Relaxed crystal structures

HgZnTe2 (P-4m2), relaxed in r2SCAN:
{"group": "P-4m2", "cell": {"a": 4.468, "c": 6.378}, "sites": [["Hg", "1a", 0, 0, 0], ["Zn", "1c", 0.5, 0.5, 0.5], ["Te", "2g", 0, 0.5, 0.2717]]}

SnGe3 (P-4m2), relaxed in r2SCAN:
{"group": "P-4m2", "cell": {"a": 4.17, "c": 5.929}, "sites": [["Sn", "1a", 0, 0, 0], ["Ge", "1c", 0.5, 0.5, 0.5], ["Ge", "2g", 0, 0.5, 0.2675]]}

Ge (Fd-3m), relaxed in r2SCAN:
{"group": "Fd-3m", "origin": 1, "cell": {"a": 5.673}, "sites": [["Ge", "8a", 0, 0, 0]]}

Sn3Ge (P-4m2), relaxed in r2SCAN:
{"group": "P-4m2", "cell": {"a": 4.486, "c": 6.37}, "sites": [["Sn", "1a", 0, 0, 0], ["Sn", "2g", 0, 0.5, 0.266], ["Ge", "1c", 0.5, 0.5, 0.5]]}

InGaSb2 (P-4m2), relaxed in r2SCAN:
{"group": "P-4m2", "cell": {"a": 4.478, "c": 6.377}, "sites": [["In", "1a", 0, 0, 0], ["Ga", "1c", 0.5, 0.5, 0.5], ["Sb", "2g", 0, 0.5, 0.2672]]}

CdZnTe2 (P-4m2), relaxed in r2SCAN:
{"group": "P-4m2", "cell": {"a": 4.463, "c": 6.381}, "sites": [["Cd", "1a", 0, 0, 0], ["Zn", "1c", 0.5, 0.5, 0.5], ["Te", "2g", 0, 0.5, 0.2704]]}
